Relaxed structures from a DFT study of these cases:
- the reaction Ga* + CH3OH(g) → Ga(OCH3)* + H* (on O) at a top Ga atom (originally bonded to 3 O) on bare β-Ga2O3(010)
- a top Ga atom (originally bonded to 3 O) carrying 1 OCH3 (the surface has 1 H on its O atoms) on bare β-Ga2O3(010)

They can include metastable forms and reference structures, such as a clean host or a free molecule. Learned potentials proposed many of the starting structures, and made any amorphous part.

A slab (CGa48H4O73), relaxed in r2SCAN+rVV10 with the first 40 atoms held:
126
Lattice="11.595 0 0 -2.9132 11.8541 0 0 0 27.5" pbc="T T F"
O 1.456 0.069 6.014
O 7.253 0.069 6.014
O 1.499 3.641 6.036
O 7.296 3.641 6.036
O 4.134 3.983 6
O 9.931 3.983 6
O -1.263 7.878 6
O 4.535 7.878 6
O 1.372 8.219 6.035
O 7.17 8.219 6.035
O 1.416 11.791 6.014
O 7.213 11.791 6.014
Ga 1.415 1.8 6.404
Ga 7.213 1.8 6.404
Ga -0.049 4.481 6.366
Ga 5.748 4.481 6.366
Ga 2.92 7.38 6.366
Ga 8.718 7.38 6.366
Ga 1.456 10.06 6.404
Ga 7.253 10.06 6.404
Ga 4.34 0.983 7.488
Ga 10.137 0.983 7.488
Ga 3.006 4.064 7.471
Ga 8.803 4.064 7.471
Ga -0.135 7.796 7.471
Ga 5.663 7.796 7.471
Ga -1.469 10.877 7.488
Ga 4.329 10.877 7.488
O 0.099 5.854 7.574
O 5.896 5.854 7.574
O 2.772 6.006 7.574
O 8.57 6.006 7.574
O 0.068 2.008 7.723
O 5.866 2.008 7.723
O 2.818 2.07 7.684
O 8.616 2.07 7.684
O 0.053 9.79 7.684
O 5.85 9.79 7.684
O 2.803 9.852 7.722
O 8.6 9.852 7.722
O 4.19 4.083 9.044
O 9.999 4.094 9.048
O -1.32 7.778 9.04
O 1.482 0.008 9.091
O 10.09 0.026 9.12
O 1.544 3.876 9.149
O 7.373 3.883 9.105
O 4.468 7.763 9.052
O 1.327 7.982 9.149
O 7.096 7.978 9.104
O 4.376 11.838 9.115
O 1.392 11.851 9.092
Ga 7.135 1.888 9.245
Ga 0.014 4.947 9.203
Ga 5.817 4.903 9.166
Ga 2.855 6.91 9.207
Ga 8.65 6.952 9.174
Ga 7.333 9.975 9.245
Ga 1.311 1.901 9.28
Ga 1.561 9.956 9.282
Ga 3.013 3.973 10.52
Ga 8.807 4.039 10.512
Ga 5.67 7.826 10.506
Ga -0.151 7.883 10.519
Ga 4.325 1.007 10.6
O 2.799 2.067 10.615
O 0.075 9.789 10.618
O 5.893 9.768 10.648
Ga -1.446 10.855 10.602
Ga 10.092 1.005 10.677
O 5.924 1.909 10.723
O 8.574 2.092 10.653
O 2.804 5.873 10.717
O 5.829 5.907 10.684
O 0.081 5.984 10.709
O 8.639 5.954 10.691
O 8.544 9.964 10.723
Ga 4.376 10.855 10.669
O 0.123 1.851 10.789
O 2.753 10.005 10.787
O 10.051 4.067 12.029
O 4.431 7.775 12.041
O 4.212 3.905 12.098
O 7.287 3.904 12.079
O -1.332 7.932 12.096
O 7.187 7.954 12.083
O 7.366 0.021 12.216
O 4.243 0.058 12.23
O 1.402 3.797 12.23
Ga 5.74 4.893 12.223
O 1.488 8.063 12.231
O -1.36 11.807 12.231
O 7.103 11.846 12.236
Ga 7.091 1.916 12.321
Ga -0.003 5.02 12.308
Ga 2.877 6.835 12.319
Ga 8.731 6.932 12.273
Ga 7.41 9.954 12.329
Ga 1.048 1.828 12.498
Ga 1.829 10.031 12.499
Ga 8.748 4.11 13.328
Ga 5.737 7.812 13.312
Ga 4.309 1.441 13.421
Ga 2.845 4.061 13.414
Ga 0.034 7.794 13.405
Ga -1.414 10.426 13.428
O 8.578 2.345 13.659
O 5.915 9.564 13.655
Ga 9.893 1.05 13.77
O 5.906 2.029 13.773
O 2.742 2.238 13.813
O 2.98 5.796 13.804
O 8.476 5.851 13.766
O 5.985 6.017 13.765
O -0.019 6.055 13.797
O 0.153 9.621 13.802
O 8.596 9.81 13.763
Ga 4.577 10.832 13.763
O -0.073 1.745 13.941
H 7.019 5.935 13.931
O 2.958 10.118 13.936
O 8.666 0.021 14.877
H 7.388 1.445 15.723
C 8.123 0.701 16.03
H 8.938 1.183 16.572
H 4.751 11.809 16.681

A slab (CGa48H4O73), relaxed in r2SCAN+rVV10 with the first 40 atoms held:
126
Lattice="11.595 0 0 -2.9132 11.8541 0 0 0 27.5" pbc="T T F"
O 1.456 0.069 6.014
O 7.253 0.069 6.014
O 1.499 3.641 6.036
O 7.296 3.641 6.036
O 4.134 3.983 6
O 9.931 3.983 6
O -1.263 7.878 6
O 4.535 7.878 6
O 1.372 8.219 6.035
O 7.17 8.219 6.035
O 1.416 11.791 6.014
O 7.213 11.791 6.014
Ga 1.415 1.8 6.404
Ga 7.213 1.8 6.404
Ga -0.049 4.481 6.366
Ga 5.748 4.481 6.366
Ga 2.92 7.38 6.366
Ga 8.718 7.38 6.366
Ga 1.456 10.06 6.404
Ga 7.253 10.06 6.404
Ga 4.34 0.983 7.488
Ga 10.137 0.983 7.488
Ga 3.006 4.064 7.471
Ga 8.803 4.064 7.471
Ga -0.135 7.796 7.471
Ga 5.663 7.796 7.471
Ga -1.469 10.877 7.488
Ga 4.329 10.877 7.488
O 0.099 5.854 7.574
O 5.896 5.854 7.574
O 2.772 6.006 7.574
O 8.57 6.006 7.574
O 0.068 2.008 7.723
O 5.866 2.008 7.723
O 2.818 2.07 7.684
O 8.616 2.07 7.684
O 0.053 9.79 7.684
O 5.85 9.79 7.684
O 2.803 9.852 7.722
O 8.6 9.852 7.722
O 4.188 4.083 9.044
O 9.999 4.096 9.048
O -1.322 7.778 9.04
O 1.481 0.008 9.09
O 10.093 0.023 9.116
O 1.543 3.878 9.148
O 7.371 3.883 9.102
O 4.467 7.765 9.051
O 7.095 7.978 9.106
O 4.379 11.834 9.12
O 1.392 11.851 9.093
Ga 7.137 1.887 9.245
Ga 0.014 4.949 9.205
Ga 5.816 4.902 9.166
Ga 2.854 6.912 9.206
Ga 8.649 6.951 9.175
O 1.326 7.984 9.151
Ga 7.335 9.974 9.245
Ga 1.313 1.902 9.278
Ga 1.563 9.957 9.285
Ga 3.009 3.975 10.519
Ga 8.806 4.037 10.512
Ga 5.667 7.824 10.505
Ga -0.156 7.885 10.52
Ga 4.324 1.006 10.604
O 2.797 2.066 10.616
O 8.576 2.091 10.642
O 0.075 9.788 10.617
Ga -1.446 10.853 10.599
Ga 10.095 1.01 10.667
O 5.927 1.9 10.724
O 2.798 5.877 10.715
O 5.83 5.906 10.684
O 0.075 5.987 10.712
O 8.64 5.953 10.691
O 5.896 9.768 10.659
O 8.547 9.955 10.722
Ga 4.38 10.86 10.679
O 0.125 1.857 10.783
O 2.756 10.01 10.793
O 10.049 4.064 12.033
O 4.429 7.771 12.037
O 4.204 3.913 12.09
O 7.289 3.903 12.07
O -1.339 7.938 12.104
O 7.19 7.954 12.092
O 7.372 0.023 12.235
O 4.243 0.054 12.235
O 1.402 3.802 12.224
Ga 5.74 4.884 12.22
O 1.49 8.069 12.239
O -1.361 11.804 12.227
O 7.108 11.848 12.217
Ga 7.08 1.917 12.328
Ga -0.007 5.019 12.311
Ga 2.874 6.833 12.318
Ga 8.731 6.922 12.276
Ga 7.401 9.955 12.322
Ga 1.054 1.83 12.49
Ga 1.836 10.033 12.507
Ga 8.743 4.094 13.331
Ga 5.733 7.795 13.31
Ga 4.302 1.437 13.427
Ga 2.845 4.061 13.413
Ga 0.032 7.796 13.408
Ga -1.421 10.426 13.424
O 8.567 2.324 13.641
O 5.904 9.542 13.674
Ga 9.899 1.057 13.756
O 5.884 2.066 13.758
O 2.733 2.238 13.807
O 2.977 5.797 13.804
O 8.473 5.839 13.767
O 5.983 6.003 13.764
O -0.022 6.057 13.797
O 0.143 9.622 13.81
O 8.575 9.846 13.778
Ga 4.585 10.838 13.779
O -0.067 1.748 13.932
H 7.019 5.921 13.929
O 2.963 10.125 13.946
O 8.723 0.015 14.878
H 7.089 10.449 15.727
C 6.359 11.198 16.033
H 5.548 10.726 16.588
H 9.741 0.095 16.671

A slab (CGa48H4O73), relaxed in r2SCAN+rVV10 with the first 40 atoms held:
126
Lattice="11.595 0 0 -2.9132 11.8541 0 0 0 27.5" pbc="T T F"
O 1.456 0.069 6.014
O 7.253 0.069 6.014
O 1.499 3.641 6.036
O 7.296 3.641 6.036
O 4.134 3.983 6
O 9.931 3.983 6
O -1.263 7.878 6
O 4.535 7.878 6
O 1.372 8.219 6.035
O 7.17 8.219 6.035
O 1.416 11.791 6.014
O 7.213 11.791 6.014
Ga 1.415 1.8 6.404
Ga 7.213 1.8 6.404
Ga -0.049 4.481 6.366
Ga 5.748 4.481 6.366
Ga 2.92 7.38 6.366
Ga 8.718 7.38 6.366
Ga 1.456 10.06 6.404
Ga 7.253 10.06 6.404
Ga 4.34 0.983 7.488
Ga 10.137 0.983 7.488
Ga 3.006 4.064 7.471
Ga 8.803 4.064 7.471
Ga -0.135 7.796 7.471
Ga 5.663 7.796 7.471
Ga -1.469 10.877 7.488
Ga 4.329 10.877 7.488
O 0.099 5.854 7.574
O 5.896 5.854 7.574
O 2.772 6.006 7.574
O 8.57 6.006 7.574
O 0.068 2.008 7.723
O 5.866 2.008 7.723
O 2.818 2.07 7.684
O 8.616 2.07 7.684
O 0.053 9.79 7.684
O 5.85 9.79 7.684
O 2.803 9.852 7.722
O 8.6 9.852 7.722
O 4.195 4.088 9.039
O 10 4.088 9.047
O -1.326 7.78 9.035
O 4.464 7.762 9.05
O 1.479 0.006 9.092
O 10.093 0.027 9.121
O 1.548 3.877 9.15
O 7.374 3.884 9.107
O 7.092 7.977 9.106
O 4.378 11.838 9.115
O 1.39 11.851 9.092
Ga 7.135 1.89 9.247
Ga 0.013 4.944 9.201
Ga 5.824 4.907 9.168
Ga 2.852 6.909 9.207
Ga 8.647 6.95 9.177
O 1.326 7.98 9.152
Ga 7.334 9.975 9.245
Ga 1.312 1.898 9.279
Ga 1.56 9.956 9.283
Ga 3.022 3.967 10.51
Ga 8.815 4.041 10.521
Ga 5.663 7.833 10.505
Ga -0.164 7.881 10.515
Ga 4.329 1.006 10.601
O 2.8 2.064 10.612
O 0.073 9.785 10.614
Ga -1.447 10.85 10.601
Ga 10.09 1.008 10.677
O 5.927 1.909 10.727
O 8.571 2.092 10.654
O 2.807 5.872 10.725
O 5.82 5.911 10.689
O 0.083 5.982 10.704
O 8.643 5.953 10.69
O 5.902 9.773 10.65
O 8.545 9.954 10.725
Ga 4.38 10.858 10.67
O 0.124 1.852 10.786
O 2.753 10.015 10.786
O 10.052 4.045 12.032
O 4.422 7.833 12.029
O 4.214 3.894 12.086
O 7.292 3.914 12.081
O -1.323 7.918 12.099
O 7.183 7.925 12.095
O 7.369 0.023 12.218
O 4.244 0.055 12.231
O 1.398 3.797 12.235
Ga 5.758 4.884 12.218
O 1.504 8.075 12.237
O -1.358 11.803 12.228
O 7.108 11.852 12.237
Ga 7.103 1.922 12.326
Ga -0.022 5.017 12.303
Ga 2.888 6.864 12.297
Ga 8.734 6.904 12.3
Ga 7.413 9.957 12.331
Ga 1.039 1.816 12.494
Ga 1.842 10.035 12.504
Ga 5.759 7.811 13.305
Ga 4.319 1.431 13.425
Ga 2.841 4.03 13.387
Ga 8.738 4.144 13.356
Ga 0.039 7.794 13.401
Ga -1.408 10.423 13.427
O 8.578 2.361 13.653
O 5.927 9.565 13.656
Ga 9.89 1.066 13.767
O 5.907 2.04 13.772
O 2.746 2.224 13.819
O 3.095 5.779 13.799
O 8.578 5.868 13.779
O 5.597 6.004 13.78
O 0.129 6.053 13.782
O 0.159 9.621 13.804
O 8.601 9.808 13.757
Ga 4.589 10.832 13.764
O -0.068 1.741 13.945
O 2.966 10.126 13.945
H 4.577 5.897 13.971
O 8.67 0.03 14.875
H 7.395 1.46 15.716
C 8.123 0.71 16.027
H 8.938 1.185 16.575
H 4.742 11.82 16.673

A slab (CGa48H4O73), relaxed in r2SCAN+rVV10 with the first 40 atoms held:
126
Lattice="11.595 0 0 -2.9132 11.8541 0 0 0 27.5" pbc="T T F"
O 1.456 0.069 6.014
O 7.253 0.069 6.014
O 1.499 3.641 6.036
O 7.296 3.641 6.036
O 4.134 3.983 6
O 9.931 3.983 6
O -1.263 7.878 6
O 4.535 7.878 6
O 1.372 8.219 6.035
O 7.17 8.219 6.035
O 1.416 11.791 6.014
O 7.213 11.791 6.014
Ga 1.415 1.8 6.404
Ga 7.213 1.8 6.404
Ga -0.049 4.481 6.366
Ga 5.748 4.481 6.366
Ga 2.92 7.38 6.366
Ga 8.718 7.38 6.366
Ga 1.456 10.06 6.404
Ga 7.253 10.06 6.404
Ga 4.34 0.983 7.488
Ga 10.137 0.983 7.488
Ga 3.006 4.064 7.471
Ga 8.803 4.064 7.471
Ga -0.135 7.796 7.471
Ga 5.663 7.796 7.471
Ga -1.469 10.877 7.488
Ga 4.329 10.877 7.488
O 0.099 5.854 7.574
O 5.896 5.854 7.574
O 2.772 6.006 7.574
O 8.57 6.006 7.574
O 0.068 2.008 7.723
O 5.866 2.008 7.723
O 2.818 2.07 7.684
O 8.616 2.07 7.684
O 0.053 9.79 7.684
O 5.85 9.79 7.684
O 2.803 9.852 7.722
O 8.6 9.852 7.722
O 4.188 4.081 9.043
O 9.993 4.084 9.049
O -1.331 7.807 9.038
O 4.462 7.778 9.049
O 10.089 0.024 9.119
O 7.372 3.882 9.103
O 7.092 7.984 9.106
O 1.385 11.845 9.081
O 4.368 11.837 9.11
O -1.417 11.853 9.097
Ga 7.14 1.894 9.241
O 1.539 3.873 9.151
Ga 0.007 4.938 9.206
Ga 5.816 4.909 9.183
Ga 2.858 6.913 9.205
Ga 8.642 6.953 9.178
O 1.314 7.988 9.156
Ga 1.564 9.953 9.239
Ga 7.334 9.971 9.247
Ga 1.306 1.901 9.282
Ga 3.019 3.977 10.529
Ga 8.798 4.039 10.526
Ga 5.658 7.824 10.524
Ga -0.174 7.866 10.515
Ga 4.327 1.031 10.567
O 2.793 2.066 10.607
O 5.898 9.78 10.648
Ga 4.37 10.839 10.648
Ga -1.453 10.877 10.625
Ga 10.082 0.987 10.688
O 5.927 1.908 10.715
O 8.56 2.068 10.658
O 2.8 5.88 10.712
O 5.807 5.91 10.695
O 0.067 5.98 10.709
O 8.646 5.957 10.688
O 0.111 9.813 10.693
O 8.545 9.98 10.732
O 0.126 1.806 10.796
O 2.739 10.006 10.752
O 10.049 4.007 12.015
O 4.41 7.869 12.029
O 4.211 3.886 12.106
O 7.282 3.911 12.066
O -1.348 7.957 12.077
O 7.181 7.961 12.075
O 4.233 0.091 12.203
O 1.389 3.794 12.206
O 1.485 8.077 12.243
O 4.388 11.847 12.21
Ga 7.1 1.94 12.311
Ga 5.745 4.939 12.3
Ga -0.037 5 12.31
Ga 2.908 6.856 12.302
Ga 8.71 6.912 12.299
Ga 7.393 9.92 12.333
Ga 1.585 10.043 12.278
O -1.356 11.803 12.259
O 7.053 11.827 12.257
Ga 1.059 1.844 12.502
Ga 8.724 4.155 13.338
Ga 5.75 7.697 13.337
Ga 4.3 1.522 13.362
Ga 2.829 4.101 13.399
Ga 0 7.764 13.38
Ga -1.454 10.427 13.455
O 8.574 2.362 13.651
O 5.874 9.49 13.69
Ga 4.683 10.847 13.708
Ga 9.9 1.092 13.76
O 5.924 1.968 13.774
O 2.727 2.266 13.807
O 2.852 5.833 13.792
O 8.686 5.877 13.775
O 0.01 6.042 13.792
O 5.771 5.979 13.777
O 0.143 9.623 13.786
O 8.559 9.818 13.79
O 2.902 10.237 13.849
O -0.052 1.727 13.951
H 2.642 9.672 14.584
O 8.671 0.033 14.877
H 7.323 1.422 15.672
C 8.088 0.722 16.006
H 8.877 1.258 16.534
H 4.753 11.829 16.682
